Relaxed surfaces of AlRu2Be2 (I4/mmm)

Miller indices refer to the conventional cell with roughly a = 2.8 Å, c = 13.9 Å. A slab's termination, or an adsorbate's site, needn't be the most stable one. Unless it was free, the lattice is the bulk crystal's, which may come from another functional.

A (001) slab (2 Al, 4 Be and 4 Ru atoms), relaxed in RPBE:
10
Lattice="2.904 0 0 0 2.904 0 0 0 27.1386" pbc="T T F"
Be 0 0 7.408
Ru 1.452 1.452 8.435
Al 0 0 10.078
Ru 1.452 1.452 11.71
Be 0 0 13.011
Be 1.452 1.452 14.128
Ru 0 0 15.429
Al 1.452 1.452 17.06
Ru 0 0 18.703
Be 1.452 1.452 19.731

A (001) slab with CO added as an adsorbate (8 Al, 16 Be, 1 C, 1 O and 16 Ru atoms), relaxed in RPBE with the first 28 atoms held:
42
Lattice="5.8081 0 0 0 5.8081 0 0 0 27.1386" pbc="T T F"
Be 0 0 6.158
Be 2.904 0 6.158
Be 0 2.904 6.158
Be 2.904 2.904 6.158
Ru 1.452 1.452 7.185
Ru 4.356 1.452 7.185
Ru 1.452 4.356 7.185
Ru 4.356 4.356 7.185
Al 0 0 8.828
Al 2.904 0 8.828
Al 0 2.904 8.828
Al 2.904 2.904 8.828
Ru 1.452 1.452 10.46
Ru 4.356 1.452 10.46
Ru 1.452 4.356 10.46
Ru 4.356 4.356 10.46
Be 0 0 11.761
Be 2.904 0 11.761
Be 0 2.904 11.761
Be 2.904 2.904 11.761
Be 1.452 1.452 12.878
Be 4.356 1.452 12.878
Be 1.452 4.356 12.878
Be 4.356 4.356 12.878
Ru 0 0 14.179
Ru 2.904 0 14.179
Ru 0 2.904 14.179
Ru 2.904 2.904 14.179
Al 1.42 1.419 15.802
Al 4.388 1.42 15.802
Al 1.42 4.389 15.802
Al 4.388 4.388 15.802
Ru 2.904 2.904 17.29
Ru 2.905 0 17.405
Ru 0.001 2.904 17.404
Ru 0 0 17.895
Be 1.572 1.57 18.448
Be 4.238 1.572 18.449
Be 1.572 4.238 18.448
Be 4.238 4.236 18.449
C 0 0 19.744
O 0 0 20.92

A (001) slab with CO added as an adsorbate (8 Al, 16 Be, 1 C, 1 O and 16 Ru atoms), relaxed in RPBE with the first 28 atoms held:
42
Lattice="5.8081 0 0 0 5.8081 0 0 0 27.1386" pbc="T T F"
Be 0 0 6.158
Be 2.904 0 6.158
Be 0 2.904 6.158
Be 2.904 2.904 6.158
Ru 1.452 1.452 7.185
Ru 4.356 1.452 7.185
Ru 1.452 4.356 7.185
Ru 4.356 4.356 7.185
Al 0 0 8.828
Al 2.904 0 8.828
Al 0 2.904 8.828
Al 2.904 2.904 8.828
Ru 1.452 1.452 10.46
Ru 4.356 1.452 10.46
Ru 1.452 4.356 10.46
Ru 4.356 4.356 10.46
Be 0 0 11.761
Be 2.904 0 11.761
Be 0 2.904 11.761
Be 2.904 2.904 11.761
Be 1.452 1.452 12.878
Be 4.356 1.452 12.878
Be 1.452 4.356 12.878
Be 4.356 4.356 12.878
Ru 0 0 14.179
Ru 2.904 0 14.179
Ru 0 2.904 14.179
Ru 2.904 2.904 14.179
Al 1.397 1.451 15.813
Al 4.411 1.451 15.813
Al 1.404 4.355 15.779
Al 4.404 4.355 15.779
Ru 2.904 2.938 17.302
Ru 2.904 5.77 17.303
Ru 0 0.035 17.676
Ru 0 2.865 17.677
Be 1.741 1.45 18.461
Be 4.068 1.45 18.461
Be 1.57 4.355 18.479
Be 4.238 4.355 18.479
C 0 1.453 19.209
O 0 1.45 20.429

A (001) slab (8 Al, 16 Be and 16 Ru atoms), relaxed in RPBE with the first 28 atoms held:
40
Lattice="5.8081 0 0 0 5.8081 0 0 0 27.1386" pbc="T T F"
Be 0 0 6.158
Be 2.904 0 6.158
Be 0 2.904 6.158
Be 2.904 2.904 6.158
Ru 1.452 1.452 7.185
Ru 4.356 1.452 7.185
Ru 1.452 4.356 7.185
Ru 4.356 4.356 7.185
Al 0 0 8.828
Al 2.904 0 8.828
Al 0 2.904 8.828
Al 2.904 2.904 8.828
Ru 1.452 1.452 10.46
Ru 4.356 1.452 10.46
Ru 1.452 4.356 10.46
Ru 4.356 4.356 10.46
Be 0 0 11.761
Be 2.904 0 11.761
Be 0 2.904 11.761
Be 2.904 2.904 11.761
Be 1.452 1.452 12.878
Be 4.356 1.452 12.878
Be 1.452 4.356 12.878
Be 4.356 4.356 12.878
Ru 0 0 14.179
Ru 2.904 0 14.179
Ru 0 2.904 14.179
Ru 2.904 2.904 14.179
Al 1.452 1.452 15.807
Al 4.356 1.452 15.807
Al 1.452 4.356 15.807
Al 4.356 4.356 15.807
Ru 0 0 17.452
Ru 2.904 0 17.452
Ru 0 2.904 17.452
Ru 2.904 2.904 17.452
Be 1.452 1.452 18.482
Be 4.356 1.452 18.482
Be 1.452 4.356 18.482
Be 4.356 4.356 18.482
